Relaxed crystal structures

ZrPtSi (Pnma), relaxed in PBEsol:
{"group": "Pnma", "cell": {"a": 6.578, "b": 3.888, "c": 7.536}, "sites": [["Zr", "4c", 0.0249, 0.25, 0.1778], ["Pt", "4c", 0.1452, 0.25, 0.5637], ["Si", "4c", 0.2635, 0.25, 0.8776]]}

Zr4PdSi (P4/mcc), relaxed in r2SCAN:
{"group": "P4/mcc", "cell": {"a": 6.666, "c": 5.357}, "sites": [["Zr", "8m", 0.1616, 0.3464, 0], ["Pd", "2a", 0, 0, 0.25], ["Si", "2c", 0.5, 0.5, 0.25]]}
